Relaxed point defects in Sc3KIn2Se6 (Cmcm)

Each is one defect in a periodic cell, named by the atoms that it adds and removes. Nearby atoms may have rearranged, and its site needn't be the most stable one. Unless it was free, the lattice is the bulk crystal's, which may come from another functional.

K in place of one Se atom (In12K7Sc18Se35, charge +3), loosely relaxed in r2SCAN+rVV10:
72
Lattice="-11.7335 0 0 -5.8668 10.1641 0 0 0 -15.2043" pbc="T T T"
Sc -1.974 3.387 -15.197
Sc -3.943 6.8 -15.189
Se -11.675 2.303 -13.76
Se -9.79 5.576 -13.759
Se -4.002 2.306 -13.733
Se -5.875 5.549 -13.748
Se -13.72 5.665 -13.703
Se -7.851 9.05 -13.669
Se -15.566 9.092 -13.749
Se -11.828 9.083 -13.733
K -8.052 2.392 -13.377
K -5.807 7.873 -11.46
In -1.893 1.154 -11.439
K -11.73 4.514 -11.419
In -3.882 4.508 -11.443
In -9.766 7.841 -11.438
In -13.666 7.893 -11.445
K -5.674 1.013 -11.29
In -9.831 1.046 -10.867
In -7.778 4.612 -10.87
Se -7.827 9.037 -9.157
Se -11.704 2.23 -9.105
Se -7.798 2.247 -9.112
Se -3.864 2.281 -9.093
Se -9.742 5.632 -9.104
Se -5.857 5.63 -9.104
Se -13.703 5.657 -9.103
Se -15.629 9.038 -9.099
Se -11.727 8.981 -9.094
Sc -13.684 3.392 -7.597
Sc -9.753 3.372 -7.554
Sc -5.826 3.367 -7.57
Sc -15.632 6.765 -7.584
Sc -11.737 6.772 -7.593
Sc -7.818 6.802 -7.576
Sc -13.653 10.137 -7.571
Sc -5.888 10.144 -7.568
Sc -9.755 10.154 -7.606
Se -9.74 1.104 -6.099
Se -5.85 1.136 -6.092
Se -1.966 1.119 -6.087
Se -11.704 4.521 -6.078
Se -7.814 4.501 -6.104
Se -3.887 4.498 -6.065
Se -13.704 7.893 -6.07
Se -9.756 7.888 -6.081
Se -5.86 7.915 -6.072
In -13.688 5.649 -4.043
In -9.742 5.67 -3.979
In -3.909 2.192 -3.915
In -15.723 9.057 -3.91
K -11.712 2.207 -3.815
In -7.817 2.266 -3.809
K -5.934 5.656 -3.793
K -11.705 9.077 -3.803
In -7.84 9.047 -3.716
Se -11.909 4.643 -1.688
Se -3.764 4.589 -1.661
Se -13.726 7.747 -1.659
Se -1.979 1.134 -1.504
Se -9.775 7.906 -1.512
Se -5.889 7.933 -1.51
Se -9.703 1.189 -1.424
Se -5.948 1.186 -1.421
Se -7.842 4.424 -1.413
Sc -10.115 3.587 -0.321
Sc -5.592 3.564 -0.276
Sc -13.704 9.843 -0.278
Sc -11.738 0.011 0
Sc -11.737 6.787 0
Sc -7.838 6.774 -0.003
Sc -9.776 10.161 -0.014

K in place of one Se atom (In12K7Sc18Se35, charge -1), relaxed in r2SCAN+rVV10:
72
Lattice="-11.7335 0 0 -5.8668 10.1641 0 0 0 -15.2043" pbc="T T T"
Sc -5.843 3.405 -15.202
Sc -11.718 6.849 -15.199
Se -7.683 9.145 -13.879
Se -15.738 9.153 -13.88
Se -3.776 2.292 -13.756
Se -11.707 9.162 -13.807
Se -7.88 2.283 -13.744
Se -13.669 5.676 -13.709
Se -9.758 5.668 -13.717
Se -5.855 5.657 -13.694
K -12.08 1.673 -12.461
K -5.856 1.334 -11.463
In -3.871 4.516 -11.453
In -7.852 4.529 -11.418
In -10.381 7.732 -11.434
In -13.298 7.934 -11.422
K -5.807 7.911 -11.399
In -9.122 0.408 -11.347
K -11.714 4.627 -11.348
In -8.731 10.158 -11.277
Se -11.73 2.239 -9.136
Se -7.828 2.265 -9.1
Se -3.886 2.258 -9.086
Se -5.853 5.636 -9.101
Se -13.734 5.724 -9.123
Se -9.725 5.708 -9.112
Se -15.686 9.046 -8.954
Se -11.721 9.148 -9.022
Se -7.758 9.023 -8.928
Sc -13.658 3.411 -7.666
Sc -9.8 3.403 -7.656
Sc -5.851 3.386 -7.614
Sc -11.727 6.815 -7.634
Sc -3.918 6.77 -7.55
Sc -7.832 0.038 -7.538
Sc -3.894 0.046 -7.515
Sc -11.721 0.072 -7.518
Sc -7.787 6.746 -7.544
Se -7.85 4.488 -6.122
Se -3.868 4.499 -6.105
Se -11.728 4.583 -6.128
Se -13.679 7.902 -6.062
Se -9.762 7.885 -6.053
Se -9.743 1.192 -6.035
Se -5.861 1.178 -6.025
Se -1.969 1.198 -6.032
Se -5.859 7.938 -6.022
In -3.935 2.292 -3.864
K -5.881 5.565 -3.872
In -13.674 5.711 -3.866
In -7.837 9.053 -3.907
In -7.813 2.296 -3.805
K -11.721 2.376 -3.842
In -9.781 5.667 -3.812
In -15.606 9.051 -3.847
K -11.719 9.059 -3.778
Se -5.838 7.828 -1.665
Se -9.731 1.208 -1.634
Se -5.846 1.202 -1.563
Se -1.952 1.215 -1.633
Se -11.708 4.608 -1.544
Se -7.779 4.553 -1.511
Se -3.935 4.58 -1.549
Se -13.679 7.916 -1.532
Se -9.736 7.917 -1.533
Sc -5.849 10.082 -0.384
Sc -13.732 3.501 -0.191
Sc -7.83 0.052 -0.069
Sc -3.861 0.074 -0.088
Sc -9.727 3.461 -0.131
Sc -15.641 6.807 -0.034
Sc -7.812 6.798 0

K in place of one Se atom (In12K7Sc18Se35, charge +2, atomic moments summing to 0.6 μB), loosely relaxed in r2SCAN+rVV10:
72
Lattice="-11.7335 0 0 -5.8668 10.1641 0 0 0 -15.2043" pbc="T T T"
Sc -11.735 0.01 -15.196
Sc -1.974 3.395 -15.195
Sc -7.832 6.773 -15.198
Sc -3.931 6.795 -15.186
Se -11.686 2.3 -13.757
Se -9.787 5.59 -13.756
Se -15.569 9.09 -13.754
Se -4.001 2.297 -13.719
Se -5.87 5.558 -13.748
Se -13.713 5.661 -13.686
Se -7.851 9.049 -13.669
Se -11.817 9.093 -13.718
K -8.073 2.378 -13.356
In -1.842 1.139 -11.467
In -3.885 4.499 -11.466
In -9.743 7.799 -11.482
In -13.656 7.895 -11.466
K -5.8 7.867 -11.456
K -11.719 4.506 -11.411
K -5.677 1.017 -11.287
In -9.904 1.018 -10.925
In -7.787 4.665 -10.933
Se -11.707 2.243 -9.087
Se -7.816 2.256 -9.116
Se -3.863 2.282 -9.093
Se -9.749 5.629 -9.089
Se -5.859 5.625 -9.099
Se -13.703 5.656 -9.102
Se -15.625 9.039 -9.089
Se -11.729 8.982 -9.093
Se -7.819 9.035 -9.147
Sc -13.688 3.391 -7.592
Sc -9.747 3.37 -7.552
Sc -5.835 3.36 -7.579
Sc -15.635 6.766 -7.586
Sc -11.738 6.776 -7.591
Sc -7.815 6.798 -7.577
Sc -13.651 10.148 -7.579
Sc -5.884 10.147 -7.566
Sc -9.755 10.154 -7.615
Se -9.739 1.103 -6.088
Se -5.847 1.134 -6.089
Se -1.97 1.116 -6.085
Se -11.71 4.527 -6.073
Se -7.814 4.501 -6.094
Se -3.891 4.498 -6.068
Se -13.707 7.897 -6.072
Se -9.754 7.89 -6.08
Se -5.861 7.915 -6.069
In -13.699 5.654 -4.029
In -9.745 5.671 -3.972
In -3.906 2.204 -3.897
In -15.716 9.055 -3.896
K -11.719 2.212 -3.813
In -7.813 2.265 -3.795
K -5.922 5.656 -3.791
K -11.704 9.067 -3.804
In -7.84 9.048 -3.688
Se -11.91 4.644 -1.684
Se -3.775 4.581 -1.652
Se -13.724 7.761 -1.658
Se -1.978 1.13 -1.504
Se -9.766 7.906 -1.511
Se -5.887 7.936 -1.51
Se -9.71 1.187 -1.437
Se -5.93 1.179 -1.449
Se -7.843 4.437 -1.43
Sc -5.611 3.55 -0.27
Sc -10.108 3.586 -0.317
Sc -13.696 9.862 -0.277
Sc -11.746 6.783 -0.002
Sc -9.777 10.163 -0.01

K in place of one Sc atom (In12K7Sc17Se36, charge -2), loosely relaxed in r2SCAN+rVV10:
72
Lattice="-11.7335 0 0 -5.8668 10.1641 0 0 0 -15.2043" pbc="T T T"
Sc -7.84 0.003 -15.201
Sc -5.864 3.397 -15.162
Sc -7.82 6.776 -15.185
Sc -3.919 6.777 -15.181
Se -7.857 2.263 -13.658
Se -3.875 2.251 -13.68
Se -13.688 5.653 -13.736
Se -9.785 5.651 -13.74
Se -11.734 9.016 -13.744
Se -11.734 2.496 -13.601
Se -5.873 5.621 -13.629
Se -15.42 8.927 -13.533
Se -8.047 8.932 -13.541
In -9.854 1.139 -11.583
In -1.861 1.15 -11.573
In -13.558 7.846 -11.54
In -9.878 7.84 -11.543
K -5.861 1.081 -11.395
In -3.857 4.515 -11.356
K -5.87 7.939 -11.401
In -7.849 4.534 -11.324
K -11.729 4.639 -11.339
Se -5.86 5.627 -9.161
Se -11.73 2.258 -9.101
Se -7.851 2.269 -9.146
Se -3.885 2.264 -9.141
Se -9.77 5.649 -9.067
Se -13.699 5.651 -9.073
Se -15.618 9.043 -9.134
Se -11.725 9.019 -9.075
Se -7.852 9.049 -9.135
Sc -3.902 0.003 -7.598
Sc -9.777 3.369 -7.591
Sc -5.863 3.37 -7.638
Sc -1.952 3.366 -7.599
Sc -15.645 6.795 -7.614
Sc -11.734 6.792 -7.572
Sc -7.819 6.794 -7.62
Sc -13.693 10.159 -7.613
Sc -5.866 10.162 -7.607
Se -9.747 1.113 -6.078
Se -5.87 1.143 -6.135
Se -1.978 1.118 -6.077
Se -7.826 4.514 -6.143
Se -3.897 4.51 -6.137
Se -13.712 7.897 -6.07
Se -9.745 7.893 -6.064
Se -5.866 7.903 -6.11
Se -11.738 4.534 -6.049
K -5.865 5.525 -3.871
In -13.74 5.647 -3.873
In -9.749 5.627 -3.867
K -11.729 2.223 -3.811
K -11.736 9.078 -3.817
In -7.719 2.321 -3.678
In -4.037 2.315 -3.663
In -15.736 9.013 -3.615
In -7.743 9.022 -3.645
Se -9.551 1.23 -1.67
Se -2.177 1.235 -1.677
Se -11.725 4.54 -1.581
Se -5.865 7.664 -1.608
Se -9.742 7.898 -1.554
Se -5.862 1.144 -1.469
Se -7.813 4.51 -1.469
Se -3.908 4.506 -1.473
Se -13.721 7.908 -1.53
K 0.001 -0.001 -0.002
Sc -13.679 3.382 -0.029
Sc -9.78 3.387 -0.024
Sc -11.732 6.762 -0.049
Sc -9.757 10.159 -0.011

Sc in place of one Se atom (In12K6Sc19Se35, charge +1, atomic moments summing to 1.3 μB), relaxed in r2SCAN+rVV10:
72
Lattice="-11.7335 0 0 -5.8668 10.1641 0 0 0 -15.2043" pbc="T T T"
Sc -7.826 6.741 -15.19
Sc -11.698 6.78 -15.184
Se -7.905 2.221 -13.658
Se -3.959 2.323 -13.707
Se -9.767 5.588 -13.69
Se -5.856 5.622 -13.68
Se -13.676 5.667 -13.662
Se -15.527 9.005 -13.697
Se -11.707 9.004 -13.654
Se -7.767 8.986 -13.716
Sc -1.489 1.429 -13.519
In -10.412 1.384 -12.685
In -3.899 4.53 -11.485
In -9.752 7.86 -11.48
K -5.892 1.134 -11.381
K -11.698 4.464 -11.372
K -5.788 7.961 -11.391
In -7.812 4.466 -11.262
In -13.679 7.951 -11.188
In -1.754 1.174 -10.623
Se -7.815 2.282 -9.08
Se -3.868 2.282 -9.074
Se -13.671 5.662 -9.076
Se -9.736 5.666 -9.084
Se -5.826 5.657 -9.091
Se -11.686 9.028 -9.086
Se -15.601 9.066 -9.068
Se -7.8 9.073 -9.094
Se -11.676 2.296 -8.968
Sc -7.797 0.017 -7.592
Sc -5.878 3.412 -7.589
Sc -7.784 6.746 -7.581
Sc -15.604 6.808 -7.583
Sc -11.701 6.784 -7.574
Sc -11.648 0.007 -7.532
Sc -3.898 0.018 -7.549
Sc -13.663 3.438 -7.521
Sc -9.699 3.413 -7.544
Se -1.934 1.13 -6.074
Se -5.825 1.172 -6.058
Se -7.806 4.529 -6.073
Se -13.657 7.914 -6.075
Se -9.703 7.913 -6.06
Se -5.858 7.932 -6.06
Se -9.709 1.132 -6.022
Se -3.888 4.509 -6.04
Se -11.695 4.554 -6.033
In -3.883 2.224 -3.916
K -5.931 5.628 -3.859
In -13.703 5.701 -3.891
In -7.826 9.083 -3.89
K -11.766 2.24 -3.751
In -7.785 2.265 -3.78
In -9.784 5.651 -3.769
In -15.606 8.978 -3.801
K -11.717 9.038 -3.775
Se -9.654 1.104 -1.602
Se -4.03 4.569 -1.63
Se -5.849 7.78 -1.597
Se -5.822 1.153 -1.515
Se -7.847 4.483 -1.521
Se -11.703 4.554 -1.529
Se -13.667 7.866 -1.502
Se -9.733 7.882 -1.521
Se -1.815 1.19 -1.178
Sc -13.828 3.666 -0.196
Sc -17.373 9.947 -0.215
Sc -9.766 3.389 -0.078
Sc -5.885 3.417 -0.032
Sc -3.906 6.753 -0.014
Sc -13.616 10.132 -0.037
Sc -9.812 10.096 -0.001

Sc in place of one Se atom (In12K6Sc19Se35, charge +3, atomic moments summing to 1.1 μB), relaxed in r2SCAN+rVV10:
72
Lattice="-11.7335 0 0 -5.8668 10.1641 0 0 0 -15.2043" pbc="T T T"
Sc -9.778 10.146 -15.188
Se -11.795 2.195 -13.671
Se -3.884 2.239 -13.668
Se -13.713 5.648 -13.684
Se -9.855 5.639 -13.667
Se -5.767 5.625 -13.675
Se -7.846 9.032 -13.656
Se -15.602 9.123 -13.683
Se -11.786 9.059 -13.692
Sc -7.815 4.082 -13.494
In -9.288 1.508 -12.668
K -5.879 1.12 -11.376
K -11.764 4.451 -11.366
In -3.848 4.472 -11.356
In -9.812 7.917 -11.398
K -5.827 7.945 -11.382
In -13.687 7.907 -11.21
In -1.926 1.113 -11.143
In -7.814 4.397 -10.579
Se -11.729 2.197 -9.084
Se -3.912 2.23 -9.069
Se -13.705 5.619 -9.08
Se -9.758 5.614 -9.101
Se -5.855 5.599 -9.094
Se -15.62 9.014 -9.083
Se -11.729 8.985 -9.076
Se -7.854 9.005 -9.092
Se -7.836 2.191 -9.02
Sc -9.808 3.316 -7.551
Sc -1.954 3.331 -7.582
Sc -15.616 6.776 -7.576
Sc -11.767 6.76 -7.573
Sc -7.815 6.771 -7.553
Sc -13.699 10.084 -7.563
Sc -9.775 10.133 -7.564
Sc -5.86 10.12 -7.596
Sc -5.841 3.33 -7.53
Se -1.97 1.072 -6.067
Se -11.727 4.516 -6.058
Se -7.841 4.476 -6.105
Se -3.895 4.49 -6.05
Se -9.767 7.836 -6.058
Se -13.7 7.863 -6.058
Se -5.863 7.872 -6.064
Se -9.754 1.069 -6.035
Se -5.881 1.107 -6.034
In -9.765 5.583 -3.991
In -13.727 5.652 -3.97
In -3.904 2.213 -3.935
In -7.852 2.257 -3.903
In -15.71 8.984 -3.897
K -11.77 2.226 -3.797
K -11.723 8.993 -3.79
In -7.837 9.03 -3.784
K -5.99 5.566 -3.74
Se -11.876 4.618 -1.608
Se -3.779 4.596 -1.618
Se -13.721 7.87 -1.565
Se -9.768 1.074 -1.515
Se -5.869 1.112 -1.525
Se -1.984 1.114 -1.5
Se -9.781 7.869 -1.507
Se -5.864 7.881 -1.499
Se -7.826 4.348 -1.098
Sc -5.517 3.339 -0.189
Sc -10.134 3.355 -0.25
Sc -13.659 10.035 -0.147
Sc -1.996 3.399 -0.015
Sc -15.597 6.778 -0.006
Sc -11.797 6.808 -0.005
Sc -7.844 6.911 -0.032
Sc -5.922 10.129 -0.03

Sc in place of one Se atom (In12K6Sc19Se35, charge +5), loosely relaxed in r2SCAN+rVV10:
72
Lattice="-11.7335 0 0 -5.8668 10.1641 0 0 0 -15.2043" pbc="T T T"
Sc -1.962 3.374 -15.193
Se -3.926 2.244 -13.679
Se -11.684 2.253 -13.723
Se -5.8 5.577 -13.66
Se -13.71 5.658 -13.707
Se -9.883 5.696 -13.666
Se -15.596 9.052 -13.737
Se -11.816 9.062 -13.747
Se -7.853 9.052 -13.667
Sc -7.909 4.264 -13.449
In -13.661 7.887 -11.487
K -5.883 1.084 -11.383
K -11.767 4.48 -11.391
K -5.842 7.909 -11.418
In -1.944 1.114 -11.285
In -3.816 4.481 -11.252
In -9.824 7.933 -11.277
In -9.664 1.139 -11.086
In -7.783 4.406 -10.559
Se -11.667 2.189 -9.14
Se -3.893 2.239 -9.106
Se -13.698 5.641 -9.111
Se -9.728 5.612 -9.13
Se -5.852 5.594 -9.132
Se -11.725 8.994 -9.094
Se -7.842 9.019 -9.128
Se -15.607 9.064 -9.141
Se -7.795 2.216 -9.012
Sc -1.946 3.36 -7.618
Sc -15.617 6.77 -7.607
Sc -11.748 6.773 -7.605
Sc -7.808 6.796 -7.569
Sc -13.657 10.089 -7.554
Sc -9.764 10.135 -7.587
Sc -5.864 10.122 -7.586
Sc -9.785 3.342 -7.533
Sc -5.789 3.347 -7.523
Se -9.731 1.08 -6.057
Se -1.959 1.097 -6.113
Se -11.71 4.523 -6.082
Se -7.811 4.492 -6.131
Se -3.862 4.5 -6.072
Se -9.755 7.842 -6.071
Se -13.704 7.86 -6.085
Se -5.848 7.878 -6.089
Se -5.858 1.123 -6.048
In -9.727 5.588 -4.062
In -7.837 2.273 -3.981
In -13.708 5.642 -4.019
In -3.877 2.177 -3.913
In -15.735 8.995 -3.923
K -11.771 2.207 -3.837
K -5.98 5.564 -3.754
K -11.719 9.027 -3.816
In -7.832 9.045 -3.774
Se -11.907 4.628 -1.673
Se -3.761 4.579 -1.646
Se -13.744 7.847 -1.63
Se -9.769 1.06 -1.545
Se -5.895 1.132 -1.499
Se -1.973 1.117 -1.495
Se -9.785 7.868 -1.546
Se -5.892 7.865 -1.512
Se -7.837 4.219 -0.933
Sc -10.239 3.322 -0.369
Sc -5.433 3.356 -0.248
Sc -13.712 9.959 -0.179
Sc -11.817 6.821 -0.058
Sc -7.865 6.98 -0.052
Sc -15.603 6.813 -0.013
Sc -9.781 10.149 -0.024
Sc -5.881 10.137 -0.002

Sc in place of one Se atom (In12K6Sc19Se35, charge -1, atomic moments summing to 1.3 μB), relaxed in r2SCAN+rVV10:
72
Lattice="-11.7335 0 0 -5.8668 10.1641 0 0 0 -15.2043" pbc="T T T"
Sc -11.706 6.781 -15.2
Se -4.048 2.296 -13.774
Se -7.808 8.965 -13.757
Se -9.77 5.631 -13.702
Se -5.876 5.628 -13.704
Se -13.68 5.721 -13.691
Se -15.492 8.976 -13.677
Se -11.714 9 -13.667
Se -7.899 2.185 -13.645
Sc -1.591 1.421 -13.534
In -10.613 1.519 -12.808
In -3.564 4.208 -11.493
In -9.688 7.911 -11.527
K -5.853 1.12 -11.362
In -7.758 4.447 -11.372
K -11.66 4.555 -11.364
K -5.799 7.976 -11.412
In -13.686 7.927 -11.202
In -1.547 1.257 -10.749
Se -7.802 2.284 -9.075
Se -9.717 5.679 -9.071
Se -5.811 5.651 -9.088
Se -11.682 9.026 -9.059
Se -15.596 9.068 -9.068
Se -7.802 9.084 -9.053
Se -3.862 2.253 -9.014
Se -13.656 5.66 -9.047
Se -11.677 2.317 -8.919
Sc -7.791 0.022 -7.584
Sc -5.859 3.414 -7.585
Sc -15.609 6.802 -7.584
Sc -11.682 6.779 -7.562
Sc -7.757 6.771 -7.6
Sc -11.658 0 -7.526
Sc -3.884 0.004 -7.517
Sc -13.681 3.432 -7.492
Sc -9.678 3.43 -7.543
Se -7.796 4.533 -6.067
Se -13.659 7.913 -6.073
Se -9.71 1.137 -6.023
Se -1.924 1.131 -6.042
Se -5.833 1.174 -6.038
Se -11.686 4.549 -6.021
Se -3.891 4.523 -6.012
Se -9.696 7.897 -6.028
Se -5.839 7.929 -6.044
In -13.709 5.695 -3.851
In -3.898 2.222 -3.843
In -7.808 2.261 -3.751
In -9.793 5.639 -3.768
K -5.948 5.629 -3.845
In -15.608 9 -3.776
K -11.732 9.032 -3.792
In -7.835 9.085 -3.839
K -11.761 2.24 -3.738
Se -9.683 1.102 -1.58
Se -5.861 1.147 -1.557
Se -4.032 4.554 -1.641
Se -5.845 7.806 -1.615
Se -9.753 7.878 -1.57
Se -11.716 4.543 -1.517
Se -7.89 4.477 -1.537
Se -13.681 7.868 -1.532
Se -1.836 1.191 -1.191
Sc -13.847 3.679 -0.154
Sc -5.937 3.424 -0.053
Sc -17.408 9.945 -0.14
Sc -9.786 3.381 -0.027
Sc -7.819 6.747 -0.021
Sc -3.932 6.778 -0.012
Sc -13.639 10.125 -0.038
Sc -9.844 10.085 -0.032

Sc in place of one Se atom (In12K6Sc19Se35, charge -3), relaxed in r2SCAN+rVV10:
72
Lattice="-11.7335 0 0 -5.8668 10.1641 0 0 0 -15.2043" pbc="T T T"
Sc -9.769 10.152 -15.193
Se -5.728 5.757 -13.856
Se -9.835 5.676 -13.813
Se -11.814 2.143 -13.657
Se -3.798 2.227 -13.691
Se -13.661 5.659 -13.729
Se -11.747 9.028 -13.728
Se -7.845 9.033 -13.65
Se -15.662 9.103 -13.64
Sc -7.727 4.124 -13.542
In -8.919 1.702 -12.904
In -4.812 4.278 -11.504
In -9.685 7.686 -11.492
In -13.754 7.759 -11.462
K -5.834 0.947 -11.367
K -11.688 4.435 -11.416
K -5.845 7.845 -11.361
In -1.94 1.162 -11.221
In -8.013 3.943 -10.843
Se -11.722 2.212 -9.078
Se -13.708 5.616 -9.067
Se -15.621 9.012 -9.072
Se -7.854 9.006 -9.073
Se -3.931 2.231 -9.045
Se -9.773 5.64 -9.011
Se -11.724 8.954 -9.048
Se -7.775 2.202 -8.901
Se -5.889 5.639 -8.947
Sc -1.965 3.357 -7.595
Sc -11.768 6.727 -7.562
Sc -15.628 6.766 -7.564
Sc -13.681 10.068 -7.55
Sc -9.802 10.136 -7.556
Sc -5.857 10.123 -7.596
Sc -9.797 3.341 -7.525
Sc -5.816 3.39 -7.463
Sc -7.845 6.765 -7.504
Se -1.973 1.09 -6.092
Se -9.765 1.071 -6.032
Se -5.884 1.123 -6.017
Se -11.749 4.485 -6.038
Se -7.864 4.481 -6.029
Se -3.854 4.5 -5.983
Se -13.695 7.883 -6.043
Se -9.784 7.869 -6
Se -5.87 7.905 -6.029
K -11.788 2.204 -3.815
In -3.925 2.221 -3.775
In -9.872 5.641 -3.791
In -13.654 5.788 -3.791
In -15.695 8.979 -3.801
K -11.737 9.069 -3.786
In -7.84 9.075 -3.79
In -7.89 2.318 -3.665
K -5.97 5.586 -3.738
Se -3.725 4.571 -1.678
Se -9.8 1.068 -1.575
Se -11.821 4.547 -1.641
Se -9.75 7.93 -1.587
Se -5.858 7.927 -1.577
Se -13.661 7.983 -1.574
Se -5.864 1.147 -1.499
Se -1.977 1.093 -1.523
Se -7.791 4.373 -1.171
Sc -5.455 3.417 -0.154
Sc -10.053 3.339 -0.13
Sc -11.74 6.772 -0.06
Sc -15.541 6.852 -0.062
Sc -7.847 6.909 -0.057
Sc -13.631 3.398 -0.019
Sc -5.902 10.121 -0.023
Sc -13.706 10.157 -0.018

Sc in place of one Se atom (In12K6Sc19Se35, charge +2, atomic moments summing to 0.7 μB), relaxed in r2SCAN+rVV10:
72
Lattice="-11.7335 0 0 -5.8668 10.1641 0 0 0 -15.2043" pbc="T T T"
Sc -7.823 6.711 -15.195
Sc -11.701 6.781 -15.178
Se -7.902 2.236 -13.673
Se -3.929 2.316 -13.688
Se -9.764 5.58 -13.701
Se -5.86 5.623 -13.677
Se -13.681 5.677 -13.656
Se -15.562 9.029 -13.686
Se -11.704 9.016 -13.668
Se -7.763 8.984 -13.696
Sc -1.497 1.366 -13.474
In -10.349 1.385 -12.676
K -5.912 1.133 -11.383
K -11.7 4.464 -11.376
In -3.905 4.539 -11.434
In -9.766 7.859 -11.417
K -5.787 7.936 -11.374
In -7.809 4.479 -11.227
In -13.673 7.953 -11.175
In -1.81 1.182 -10.582
Se -7.817 2.285 -9.076
Se -3.874 2.282 -9.078
Se -13.671 5.664 -9.083
Se -9.737 5.666 -9.08
Se -5.828 5.651 -9.084
Se -11.686 9.028 -9.083
Se -15.598 9.067 -9.074
Se -7.806 9.066 -9.095
Se -11.675 2.291 -8.983
Sc -7.8 0.017 -7.591
Sc -5.882 3.412 -7.582
Sc -7.786 6.746 -7.575
Sc -15.601 6.811 -7.585
Sc -11.704 6.784 -7.573
Sc -11.645 0.004 -7.538
Sc -3.901 0.011 -7.546
Sc -13.656 3.439 -7.528
Sc -9.704 3.41 -7.545
Se -1.933 1.13 -6.086
Se -5.825 1.171 -6.055
Se -7.81 4.528 -6.065
Se -13.658 7.913 -6.074
Se -9.705 7.91 -6.055
Se -5.857 7.932 -6.061
Se -9.713 1.131 -6.022
Se -3.882 4.507 -6.048
Se -11.696 4.554 -6.032
In -3.873 2.229 -3.949
K -5.903 5.622 -3.864
In -13.703 5.702 -3.916
In -7.817 9.085 -3.926
In -7.794 2.265 -3.836
In -9.781 5.653 -3.827
In -15.605 8.977 -3.823
K -11.716 9.035 -3.769
K -11.778 2.238 -3.75
Se -9.661 1.114 -1.599
Se -4.017 4.563 -1.605
Se -5.85 7.77 -1.6
Se -5.832 1.163 -1.512
Se -7.819 4.49 -1.536
Se -11.701 4.555 -1.528
Se -13.674 7.869 -1.494
Se -9.721 7.887 -1.506
Se -1.821 1.198 -1.157
Sc -17.375 9.943 -0.255
Sc -13.803 3.681 -0.189
Sc -9.742 3.412 -0.112
Sc -5.883 3.422 -0.026
Sc -3.903 6.752 -0.009
Sc -13.626 10.13 -0.037
Sc -9.852 10.104 -0.045

Sc in place of one Se atom (In12K6Sc19Se35, charge +4, atomic moments summing to 0.5 μB), relaxed in r2SCAN+rVV10:
72
Lattice="-11.7335 0 0 -5.8668 10.1641 0 0 0 -15.2043" pbc="T T T"
Sc -1.973 3.409 -15.198
Sc -15.585 6.798 -15.199
Sc -9.792 10.153 -15.188
Se -3.956 2.275 -13.691
Se -9.867 5.647 -13.651
Se -5.768 5.575 -13.68
Se -13.714 5.656 -13.679
Se -15.598 9.124 -13.673
Se -11.803 9.068 -13.702
Se -11.781 2.187 -13.646
Se -7.858 9.036 -13.649
Sc -7.879 4.156 -13.445
In -9.285 1.513 -12.704
K -11.778 4.464 -11.352
K -5.832 7.93 -11.384
K -5.875 1.095 -11.35
In -3.834 4.465 -11.291
In -9.817 7.926 -11.328
In -13.686 7.902 -11.191
In -1.933 1.118 -11.117
In -7.815 4.401 -10.552
Se -11.727 2.194 -9.091
Se -3.913 2.228 -9.062
Se -13.705 5.62 -9.069
Se -9.762 5.62 -9.099
Se -5.851 5.597 -9.095
Se -15.618 9.009 -9.089
Se -11.727 8.978 -9.067
Se -7.86 9.003 -9.097
Se -7.836 2.187 -9.028
Sc -9.806 3.312 -7.559
Sc -1.951 3.328 -7.582
Sc -15.616 6.779 -7.571
Sc -11.766 6.759 -7.563
Sc -7.816 6.771 -7.552
Sc -13.703 10.081 -7.565
Sc -9.774 10.13 -7.559
Sc -5.856 10.117 -7.606
Sc -5.84 3.329 -7.53
Se -1.964 1.066 -6.073
Se -11.717 4.509 -6.06
Se -7.839 4.474 -6.113
Se -13.702 7.866 -6.051
Se -5.866 7.874 -6.066
Se -9.755 1.068 -6.041
Se -5.886 1.107 -6.037
Se -3.89 4.488 -6.045
Se -9.763 7.833 -6.047
In -3.893 2.195 -3.989
In -13.696 5.644 -4.023
In -9.75 5.571 -4.022
In -7.859 2.26 -3.948
In -15.718 8.982 -3.932
K -11.777 2.222 -3.794
K -11.72 9.006 -3.786
In -7.836 9.034 -3.798
K -5.99 5.569 -3.748
Se -3.727 4.622 -1.65
Se -11.861 4.613 -1.589
Se -13.73 7.851 -1.586
Se -9.773 1.045 -1.524
Se -5.885 1.137 -1.514
Se -1.985 1.129 -1.473
Se -9.786 7.862 -1.5
Se -5.861 7.871 -1.487
Se -7.808 4.318 -1.041
Sc -10.132 3.302 -0.283
Sc -5.443 3.397 -0.29
Sc -13.663 9.997 -0.174
Sc -11.814 6.82 -0.01
Sc -7.844 6.938 -0.029
Sc -5.936 10.118 -0.024
